Relaxed structures from a DFT study of these cases:
- Ge on Ga's site with added H near the interface of amorphous HfO2 on amorphous InGa3Zn2O8
- Ge on Ga's site near the interface of amorphous HfO2 on amorphous InGa3Zn2O8

They can include metastable forms and reference structures, such as a clean host or a free molecule. Learned potentials proposed many of the starting structures, and made any amorphous part.

A periodic cell (Ga29GeHHf40In10O160Zn20, charge +2), relaxed in HSE06:
261
Lattice="11 0 0 0 11 0 0 0 25.96" pbc="T T T"
Ga 0.862 4.862 0.191
O 0.581 1.312 0.35
Ga 1.808 9.329 0.554
O 4.303 10.975 0.647
O 4.499 5.747 0.721
O 0.605 7.971 0.774
O 10.258 5.836 0.946
O 3.459 8.459 0.911
Zn 4.745 1.886 0.972
In 9.694 2.449 1.067
O 7.689 9.966 1.326
Zn 7.256 0.847 1.72
O 1.813 5.504 1.685
O 7.169 5.857 1.686
Zn 7.077 7.959 1.773
In 9.753 9.84 1.837
O 0.979 10.341 1.91
Ga 1.346 1.286 2.096
O 3.103 2.013 2.125
O 6.206 2.601 2.136
Zn 5.712 4.568 2.087
Ga 4.51 9.758 2.083
Ga 0.481 6.763 2.276
O 9.046 7.805 2.316
O 0.554 3.02 2.362
In 3.443 6.773 2.429
O 9.314 0.885 2.465
O 8.897 3.737 2.545
Ga 8.875 5.623 2.51
Zn 2.577 3.826 2.664
O 5.24 8.064 2.846
O 5.741 0.041 2.99
O 1.669 7.855 3.155
O 4.21 4.873 3.333
O 3.304 10.161 3.421
Zn 3.972 0.995 3.636
Zn 7.563 2.86 3.599
O 10.54 5.79 3.557
Ga 1.475 9.67 3.692
Ga 0.109 4.055 3.857
O 1.137 0.751 4.036
O 10.248 9.658 3.991
O 8.09 6.125 4.231
In 10.048 0.791 4.495
O 1.842 4.316 4.517
In 9.021 7.976 4.476
Ga 6.696 10.632 4.479
Ga 5.452 7.81 4.696
O 7.064 8.875 4.732
O 3.503 6.92 4.763
O 7.978 0.95 4.926
O 10.224 2.935 5.018
O 6.572 3.633 5.012
Ga 3.44 5.061 5.065
O 3.599 2.042 5.171
Ga 7.234 5.231 5.54
O 1.615 9.358 5.546
O 5.823 6.365 5.774
Zn 5.166 2.66 5.918
O 5.798 0.289 5.953
In 1.857 1.253 5.974
Ga 2.751 8.046 5.998
O 4.54 8.698 6.269
O 9.754 7.862 6.431
O 10.792 0.303 6.543
Zn 0.013 9.303 6.629
Ga 7.477 1.111 6.765
Ga 10.387 3.347 6.798
O 3.52 4.778 6.91
O 8.22 5.115 7.106
O 10.863 5.097 7.115
Ga 4.683 10.37 7.059
O 2.992 0.057 7.348
O 1.023 2.624 7.308
O 6.279 2.355 7.448
Zn 5.516 7.26 7.429
O 9.044 2.226 7.494
Zn 1.694 5.371 7.459
Ga 9.547 6.377 7.453
O 2.003 7.365 7.529
O 8.266 10.701 7.753
Ga 9.888 0.573 8.191
O 7.218 7.594 8.312
In 7.657 3.644 8.6
O 0.326 9.795 8.648
O 5.692 10.276 8.567
Ga 4.18 4.747 8.767
Ga 7.377 9.367 8.765
Ga 2.117 10.398 8.835
Zn 1.751 2.659 9.008
O 4.457 6.754 8.964
Zn 5.415 1.629 9.087
O 3.757 2.934 9.107
O 6.011 4.765 9.23
O 9.98 6.881 9.269
Ga 2.684 7.383 9.3
O 2.375 5.446 9.507
O 3.295 9.18 9.514
O 9.436 4.083 9.661
O 1.892 0.812 9.943
O 7.126 2.094 9.861
O 9.897 0.959 10.024
Ga 10.653 8.662 10
In 6.384 6.65 10.092
O 8.872 9.266 10.107
Ge 9.649 5.593 10.441
O 6.4 8.869 10.522
Ga 4.773 9.885 10.49
O 4.75 0.694 10.604
O 1.239 7.773 10.556
O 1.303 3.195 10.826
Ga 8.292 1.34 10.921
Zn 0.465 0.381 11.116
In 3.354 2.081 11.123
Ga 1.955 4.944 11.294
O 8.15 5.929 11.318
O 10.93 5.299 11.622
Ga 7.822 9.373 11.609
O 3.603 4.097 11.688
O 0.016 9.573 11.813
O 5.421 6.497 11.913
In 10.617 3.029 12.092
O 7.6 0.089 12.191
O 8.649 2.488 12.286
O 4.472 9.377 12.256
Ga 1.13 8.061 12.44
Zn 7.878 4.314 12.584
Ga 4.9 4.927 12.587
H 7.981 7.318 12.629
O 2.043 6.305 12.743
O 0.258 1.17 12.919
O 3.085 1.152 12.921
Zn 5.617 8.058 13.032
O 7.704 8.179 12.997
O 6.186 3.827 13.282
O 10.635 7.456 13.446
Zn 10.369 10.448 13.44
O 1.106 3.688 13.503
Zn 3.443 10.305 13.486
O 9.454 4.435 13.761
Hf 0.176 5.53 13.861
O 2.169 8.652 13.95
Hf 7.307 0.914 14.164
Hf 1.867 1.976 14.224
O 4.236 5.271 14.324
Hf 3.136 6.926 14.637
O 8.81 10.762 14.632
O 4.952 7.9 14.839
O 5.659 1.891 15.042
Zn 9.655 7.857 15.051
O 0.18 10.367 15.178
O 6.164 10.501 15.188
O 8.53 2.184 15.293
Hf 5.291 3.844 15.288
O 1.596 5.758 15.3
O 2.958 10.953 15.305
O 3.139 2.924 15.523
O 7.042 4.931 15.735
O 10.063 5.906 15.674
Hf 8.916 4.171 15.816
O 0.694 1.804 15.869
Hf 9.931 0.794 16.091
O 8.082 8.07 16.087
Hf 1.621 9.458 16.135
Hf 4.674 0.561 16.341
Hf 6.158 8.705 16.322
O 2.695 7.67 16.543
O 10.936 8.081 16.717
O 10.967 4 16.97
Hf 0.652 6.152 17.082
Hf 1.856 2.963 17.215
O 5.262 3.974 17.277
O 4.638 9.699 17.29
O 5.486 7.156 17.546
O 9.839 10.384 17.554
O 8.425 4.271 17.747
O 5.999 1.095 17.756
O 3.497 1.732 17.861
O 9.585 1.84 17.854
Hf 6.756 5.506 17.91
Hf 8.962 8.519 17.909
O 2.065 10.152 17.87
O 2.144 4.835 17.994
O 7.205 9.528 18.084
Hf 3.663 8.014 18.41
O 1.056 1.772 18.68
O 8.159 6.792 18.705
Hf 5.257 2.746 18.922
Hf 10.09 3.622 18.884
O 10.738 5.725 18.882
O 1.677 7.514 18.997
Hf 10.189 0.465 19.238
Hf 6.565 0.011 19.433
Hf 2.686 0.462 19.372
O 6.142 4.63 19.588
O 3.853 6.371 19.63
O 10.103 8.358 19.586
O 6.975 2.06 19.87
Hf 1.792 5.616 19.931
O 4.661 0.926 20.041
O 3.536 9.403 19.953
O 8.495 10.772 20.148
O 0.833 10.693 20.171
O 0.745 3.909 20.315
O 8.877 4.473 20.251
O 9.904 2.069 20.464
O 4.13 3.42 20.467
Hf 9.444 6.433 20.459
Hf 0.872 8.712 20.561
O 6.242 9.815 21.072
O 2.357 1.575 21.155
Hf 4.725 5.303 21.236
Hf 7.588 3.319 21.325
O 0.399 6.734 21.28
O 8.09 7.675 21.338
Hf 0.571 2.325 21.554
O 2.667 5.601 21.748
Hf 4.414 9.045 21.857
Hf 8.205 9.607 21.879
O 5.315 7.188 21.99
O 10.343 9.448 21.977
Hf 4.181 2.007 22.067
O 6.606 4.911 22.073
O 2.32 8.419 22.051
O 9.113 5.666 22.436
O 6.197 2.159 22.513
O 4.191 10.952 22.523
O 4.213 3.98 22.927
O 8.663 2.845 22.963
Hf 7.26 6.677 22.96
O 0.456 3.492 23.146
Hf 1.654 6.768 23.092
O 0.456 0.948 23.235
O 7.302 8.687 23.536
O 8.751 10.749 23.529
Hf 10.743 10.16 23.802
Hf 9.631 4.402 23.917
O 3.164 1.705 24.043
O 0.366 8.198 23.971
O 4.287 8.91 23.999
Hf 7.083 2.199 24.413
O 3.121 6.37 24.4
O 0.326 5.791 24.507
O 5.807 5.978 24.477
Hf 3.923 10.842 24.558
O 6.074 0.297 24.652
Hf 1.256 2.205 24.677
O 8.538 6.463 24.703
Hf 4.135 4.499 24.818
O 1.91 10.268 24.953
O 8.051 3.872 25.139
Hf 7.526 9.989 25.171
O 5.412 3.01 25.404
Hf 10.209 7.355 25.401
Hf 4.658 7.465 25.364
O 10.679 3.505 25.539
O 2.328 3.832 25.486
O 9.645 9.401 25.544
Zn 7.209 5.456 25.799
O 8.183 1.241 25.877
O 6.303 8.405 25.956

A periodic cell (Ga30Hf40In10O160Zn20), relaxed in r2SCAN:
260
Lattice="11 0 0 0 11 0 0 0 25.96" pbc="T T T"
Ga 0.863 4.855 0.184
O 0.594 1.316 0.35
Ga 1.814 9.338 0.549
O 4.506 5.74 0.728
O 4.306 10.972 0.655
O 0.568 8.01 0.798
O 10.264 5.832 0.943
O 3.457 8.452 0.917
Zn 4.761 1.88 0.969
In 9.704 2.446 1.07
O 7.68 9.966 1.326
Zn 7.265 0.848 1.735
O 1.821 5.508 1.676
O 7.165 5.856 1.688
Zn 7.068 7.963 1.778
In 9.764 9.828 1.825
O 1.004 10.352 1.913
Ga 1.363 1.29 2.103
O 3.123 2.018 2.128
O 6.212 2.598 2.139
Zn 5.718 4.557 2.077
Ga 4.519 9.757 2.096
Ga 0.487 6.761 2.275
O 9.023 7.786 2.318
O 0.559 3.029 2.363
In 3.459 6.766 2.45
O 9.316 0.876 2.472
O 8.887 3.73 2.549
Ga 8.865 5.618 2.525
Zn 2.591 3.831 2.661
O 5.256 8.061 2.858
O 5.754 0.043 3.005
O 1.676 7.849 3.167
O 4.232 4.856 3.339
O 3.316 10.166 3.438
Zn 7.561 2.861 3.62
O 10.54 5.795 3.561
Zn 3.999 1.004 3.655
Ga 1.477 9.667 3.704
Ga 0.12 4.058 3.875
O 1.151 0.758 4.037
O 10.28 9.644 3.975
O 8.085 6.088 4.261
In 10.056 0.785 4.514
O 1.857 4.33 4.502
In 9.036 7.952 4.479
Ga 6.703 10.629 4.509
Ga 5.473 7.786 4.723
O 7.079 8.865 4.745
O 3.527 6.906 4.772
O 7.988 0.945 4.955
O 10.211 2.944 5.025
O 6.57 3.61 5.036
Ga 3.471 5.031 5.089
O 3.609 2.07 5.172
Ga 7.258 5.191 5.606
O 1.637 9.354 5.559
O 5.842 6.336 5.805
O 5.791 0.293 5.969
In 1.878 1.226 5.995
Zn 5.175 2.627 5.982
Ga 2.771 8.03 6.023
O 4.565 8.681 6.29
O 9.786 7.854 6.409
O 10.818 0.297 6.546
Zn 0.033 9.29 6.65
Ga 7.505 1.104 6.819
Ga 10.391 3.344 6.817
O 3.524 4.752 6.924
O 10.869 5.094 7.129
Ga 4.708 10.348 7.101
O 8.252 5.074 7.176
O 1.053 2.643 7.294
O 3.01 0.033 7.364
O 9.079 2.204 7.532
O 6.31 2.356 7.486
Zn 1.698 5.348 7.51
Ga 9.55 6.4 7.486
Zn 5.553 7.243 7.465
O 2.012 7.356 7.548
O 8.306 10.669 7.768
Ga 9.925 0.536 8.241
O 7.254 7.595 8.311
O 0.314 9.801 8.644
O 5.734 10.317 8.594
In 7.734 3.603 8.75
Ga 4.205 4.708 8.789
Ga 7.398 9.358 8.834
Ga 2.131 10.356 8.858
Zn 1.746 2.649 9.009
O 4.477 6.715 8.962
Zn 5.419 1.564 9.105
O 3.772 2.888 9.101
O 10.04 6.917 9.213
O 6.027 4.715 9.258
Ga 2.712 7.356 9.33
O 2.384 5.418 9.515
O 3.354 9.156 9.493
O 1.891 0.784 9.933
O 7.143 1.965 9.864
O 9.486 3.863 9.941
Ga 10.646 8.619 9.986
O 9.9 0.931 10.079
In 6.409 6.62 10.146
O 8.878 9.242 10.168
Ga 9.673 5.61 10.457
O 6.402 8.841 10.545
O 1.272 7.806 10.553
Ga 4.781 9.852 10.577
O 4.748 0.667 10.659
O 1.316 3.138 10.815
Ga 8.269 1.223 10.984
In 3.336 2.061 11.139
Zn 0.495 0.404 11.159
Ga 1.916 4.916 11.316
O 8.044 5.848 11.262
O 3.573 4.08 11.711
O 0.033 5.295 11.665
Ga 7.845 9.209 11.713
O 0.048 9.598 11.833
In 10.467 3.085 11.941
O 5.26 6.566 11.891
O 7.57 10.975 12.194
O 4.421 9.318 12.311
Ga 1.133 8.081 12.447
O 8.458 2.343 12.453
Zn 7.831 4.348 12.511
Ga 4.858 4.975 12.576
O 2.085 6.367 12.767
O 2.978 1.086 12.921
O 0.136 1.258 12.897
Zn 5.677 8.048 13.097
O 7.633 8.203 13.167
O 6.153 3.88 13.265
O 10.601 7.455 13.389
Zn 10.343 10.446 13.435
O 1.107 3.712 13.458
Zn 3.435 10.281 13.547
O 9.436 4.44 13.687
Hf 0.177 5.55 13.821
O 2.108 8.678 14.011
Hf 7.389 1.027 14.061
Hf 1.776 2.016 14.17
O 4.211 5.289 14.333
Zn 9 7.672 14.444
Hf 3.136 6.959 14.632
O 8.81 10.806 14.639
O 4.932 7.929 14.893
O 5.696 1.916 14.969
O 0.235 10.485 15.135
O 6.157 10.522 15.203
O 8.562 2.241 15.294
Hf 5.275 3.86 15.251
O 1.599 5.762 15.289
O 3.02 10.876 15.376
O 3.15 2.899 15.486
O 10.025 5.957 15.613
O 7.029 4.983 15.706
Hf 8.905 4.229 15.771
O 0.686 1.866 15.869
Hf 9.936 0.838 16.078
O 8.048 7.985 16.058
Hf 1.55 9.44 16.138
Hf 4.716 0.591 16.274
Hf 6.182 8.765 16.325
O 2.704 7.685 16.56
O 10.976 8.096 16.787
O 10.946 4.032 16.947
Hf 0.623 6.169 17.021
Hf 1.877 2.982 17.186
O 5.258 4.006 17.249
O 4.728 9.775 17.436
O 9.918 10.4 17.528
O 5.487 7.206 17.575
O 6.032 1.167 17.714
O 8.416 4.289 17.721
Hf 9.083 8.488 17.778
O 3.502 1.774 17.86
O 9.559 1.849 17.864
Hf 6.757 5.56 17.872
O 2.087 10.119 17.887
O 2.143 4.848 17.978
O 7.33 9.579 18.009
Hf 3.668 8.076 18.388
O 1.053 1.796 18.665
O 8.197 6.819 18.667
Hf 10.08 3.644 18.849
Hf 5.267 2.773 18.884
O 10.745 5.753 18.865
O 1.689 7.545 19.018
Hf 10.161 0.465 19.235
Hf 6.558 -0.001 19.341
Hf 2.689 0.478 19.335
O 6.139 4.678 19.555
O 3.856 6.403 19.623
O 10.112 8.403 19.566
O 6.973 2.075 19.854
Hf 1.796 5.64 19.895
O 4.666 0.929 20.012
O 3.458 9.427 20
O 8.463 10.81 20.15
O 8.876 4.506 20.236
O 0.816 10.74 20.188
O 0.744 3.93 20.31
Hf 9.451 6.472 20.425
O 9.881 2.096 20.46
O 4.142 3.429 20.451
Hf 0.907 8.743 20.526
O 6.213 9.79 20.997
O 2.37 1.582 21.149
Hf 4.734 5.317 21.195
Hf 7.619 3.31 21.297
O 0.396 6.764 21.27
O 8.073 7.682 21.322
Hf 0.578 2.331 21.514
O 2.667 5.606 21.731
Hf 4.406 9.051 21.845
Hf 8.171 9.62 21.845
Hf 4.199 2.011 22.036
O 6.621 4.907 22.049
O 5.311 7.19 21.992
O 10.308 9.456 21.964
O 2.311 8.437 22.083
O 9.126 5.686 22.441
O 6.214 2.154 22.507
O 4.219 10.958 22.521
O 4.222 3.98 22.915
Hf 7.255 6.677 22.946
O 8.686 2.831 22.952
O 0.468 3.49 23.127
Hf 1.647 6.77 23.066
O 0.446 0.943 23.22
O 7.255 8.703 23.513
O 8.713 10.766 23.513
Hf 10.708 10.164 23.773
Hf 9.644 4.396 23.888
O 3.17 1.709 24.034
O 0.357 8.206 23.97
O 4.284 8.913 24.005
Hf 7.099 2.199 24.399
O 3.111 6.364 24.396
O 0.323 5.792 24.5
O 5.801 5.971 24.47
Hf 3.927 10.848 24.555
O 6.07 0.304 24.662
Hf 1.26 2.19 24.657
O 8.51 6.515 24.712
Hf 4.138 4.488 24.802
O 1.918 10.279 24.949
O 8.046 3.896 25.108
Hf 7.51 9.979 25.161
O 5.423 3.005 25.402
Hf 10.204 7.355 25.392
Hf 4.646 7.458 25.357
O 10.677 3.5 25.524
O 2.329 3.825 25.479
O 9.622 9.408 25.529
Zn 7.203 5.468 25.797
O 8.192 1.249 25.879
O 6.297 8.395 25.955
